Relaxed surfaces of Na3AgS2 (R-3c)

Miller indices refer to the conventional cell with roughly a = 7.7 Å, c = 17.0 Å. A slab's termination, or an adsorbate's site, needn't be the most stable one. Unless it was free, the lattice is the bulk crystal's, which may come from another functional.

A (11-20) slab (6 Ag, 18 Na and 12 S atoms), relaxed in r2SCAN:
36
Lattice="7.1545 0 0 -0.7122 10.3423 0 0 0 25.6842" pbc="T T F"
Na 3.043 7.757 7.743
Na 0.846 1.156 8.299
Na 5.953 4.015 8.299
Ag 3.607 0.099 9.044
Ag 3.191 5.072 9.044
S 5.038 6.509 9.023
S 1.048 9.005 9.023
S 5.469 1.464 9.187
S 1.329 3.707 9.187
Na 0.536 6.367 10.059
Na 5.55 9.146 10.059
Na 3.399 2.586 10.869
Na -0.178 2.586 11.282
Na 4.116 6.29 11.761
Na 1.97 9.224 11.761
Ag 0 0 12.842
Ag -0.356 5.171 12.842
S 1.497 6.59 12.759
S 4.589 8.924 12.759
S 1.853 1.419 12.925
S 4.945 3.753 12.925
Na 4.472 1.118 13.924
Na 2.326 4.053 13.924
Na -0.534 7.757 14.402
Na 3.043 7.757 14.815
Na 0.892 1.196 15.625
Na 5.906 3.975 15.625
S 5.113 6.635 16.498
S 0.973 8.878 16.498
Ag 3.251 5.27 16.64
Ag 2.835 10.243 16.64
S 5.394 1.338 16.662
S 1.404 3.834 16.662
Na 0.489 6.327 17.386
Na 5.597 9.186 17.386
Na 3.399 2.586 17.942

A (10-10) slab (10 Ag, 30 Na and 20 S atoms), relaxed in r2SCAN:
60
Lattice="7.5022 0 0 0 17.0833 0 0 0 24.2287" pbc="T T F"
Ag 3.618 2.909 7.686
Na 6.183 4.319 7.658
Ag 3.884 11.451 7.686
Na 1.319 12.86 7.658
S 3.701 5.227 7.813
Na 1.991 7.277 7.795
S 3.801 13.769 7.813
Na 5.511 15.818 7.795
S 3.646 0.605 7.885
S 3.856 9.146 7.885
Na 1.126 1.316 8.364
Na 6.376 9.858 8.364
Na 4.805 7.104 9.531
Na 2.697 15.646 9.531
Na 5.302 1.475 9.936
S 7.483 3.33 9.902
Ag 0.104 5.669 9.902
S 0.12 7.996 9.904
Na 2.2 10.017 9.936
S 0.019 11.872 9.902
Ag 7.398 14.21 9.902
S 7.382 16.538 9.904
Na 2.789 4.236 10.282
Na 4.713 12.777 10.282
Na 1.048 1.407 11.743
Na 6.454 9.948 11.743
Ag 3.751 0 12.114
Na 5.815 4.271 12.114
S 3.748 6.204 12.072
Ag 3.751 8.542 12.114
Na 1.687 12.812 12.114
S 3.754 14.746 12.072
S 3.748 2.338 12.157
S 3.754 10.879 12.157
Na 1.048 7.135 12.486
Na 6.454 15.677 12.486
Na 2.789 4.306 13.947
Na 4.713 12.847 13.947
S 0.12 0.546 14.324
Ag 0.104 2.873 14.327
S 7.483 5.211 14.327
Na 5.302 7.066 14.293
S 7.382 9.087 14.324
Ag 7.398 11.415 14.327
S 0.019 13.753 14.327
Na 2.2 15.608 14.293
Na 4.805 1.438 14.698
Na 2.697 9.979 14.698
Na 1.126 7.225 15.864
Na 6.376 15.767 15.864
S 3.646 7.937 16.344
S 3.856 16.478 16.344
Na 1.991 1.265 16.434
S 3.701 3.315 16.416
Na 5.511 9.807 16.434
S 3.801 11.856 16.416
Ag 3.618 5.633 16.543
Ag 3.884 14.174 16.543
Na 6.183 4.223 16.571
Na 1.319 12.765 16.571

A (01-12) slab (4 Ag, 12 Na and 8 S atoms), relaxed in r2SCAN:
24
Lattice="7.1545 0 0 0 7.5022 0 0 0 25.1623" pbc="T T F"
Na 3.886 5.604 7.666
S 2.348 0.124 8.561
S 5.678 3.791 8.602
Na 4.795 1.21 9.041
Na 1.073 2.669 8.978
Ag 0.411 7.384 9.861
Ag 3.843 3.778 10.041
Na 3.043 6.507 11.149
Na 6.542 4.789 11.16
S 1.985 3.765 11.439
S 5.733 7.491 11.353
Na 0.535 1.642 12.542
Na 4.111 2.109 12.621
S 2.661 7.488 13.724
S 6.067 3.763 13.809
Na 1.602 4.746 14.013
Na 5.258 6.464 14.003
Ag 0.802 7.476 15.121
Ag 4.234 3.869 15.301
Na 7.005 2.541 16.121
Na 3.572 1.082 16.184
S 2.298 3.627 16.602
S 6.122 7.462 16.561
Na 0.759 5.65 17.496

A (21-31) slab (10 Ag, 30 Na and 20 S atoms), relaxed in r2SCAN with the first 23 atoms held:
60
Lattice="7.1545 0 0 2.509 15.9605 0 0 0 27.518" pbc="T T F"
S 4.939 3.652 11.75
Na 2.687 13.052 11.893
Na 1.958 9.17 12.019
Na 4.485 0.883 12.145
Ag 6.798 5.026 12.082
Na 6.264 12.961 12.271
S 1.503 6.401 12.415
Na 2.314 3.657 12.816
S 4.583 8.678 12.965
Ag 6.442 10.053 13.298
S 8.301 11.427 13.63
Na 0.907 0.488 13.779
S 4.227 13.704 14.181
Na 6.62 7.144 14.324
Na 5.891 3.262 14.45
Ag 6.086 15.079 14.513
Na 3.772 10.936 14.576
Na 3.043 7.053 14.702
S 5.436 0.493 14.845
Na 8.756 13.709 15.247
S 1.362 2.77 15.396
Ag 3.221 4.145 15.728
S 5.08 5.519 16.061
Na 2.925 8.703 7.657
S 1.436 4.399 8.166
Ag 3.258 5.823 8.354
S 4.933 7.403 8.782
Na 7.299 12.259 9.082
Na 7.519 6.728 9.184
S 8.195 9.68 9.347
Na 3.248 3.078 9.569
Ag 2.913 11.035 9.641
Na 5.204 15.032 9.783
Na 7.103 3.034 9.864
S 4.767 12.366 10.081
Na 5.555 9.559 10.264
S 7.77 14.592 10.601
Ag 7.116 0.007 10.806
S 1.851 1.324 11.232
Na 4.045 6.42 11.192
Na 7.304 10.693 16.205
Na 3.413 1.225 16.685
S 8.096 7.806 16.709
Na 5.177 13.361 16.883
Na 7.669 4.894 16.987
Na 6.977 1.204 17.123
Ag 2.762 9.205 17.059
Na 5.474 7.97 17.199
S 4.648 10.539 17.38
S 7.833 12.908 17.913
Ag 2.512 14.345 18.201
Na 4.072 4.382 18.513
S 4.404 15.651 18.477
Na 2.759 11.579 18.941
S 4.971 1.864 19.042
Na 1.411 7.119 19.237
Na 6.934 15.139 19.251
Ag 6.784 3.272 19.505
S 1.572 4.578 19.673
Na 2.383 1.957 19.947
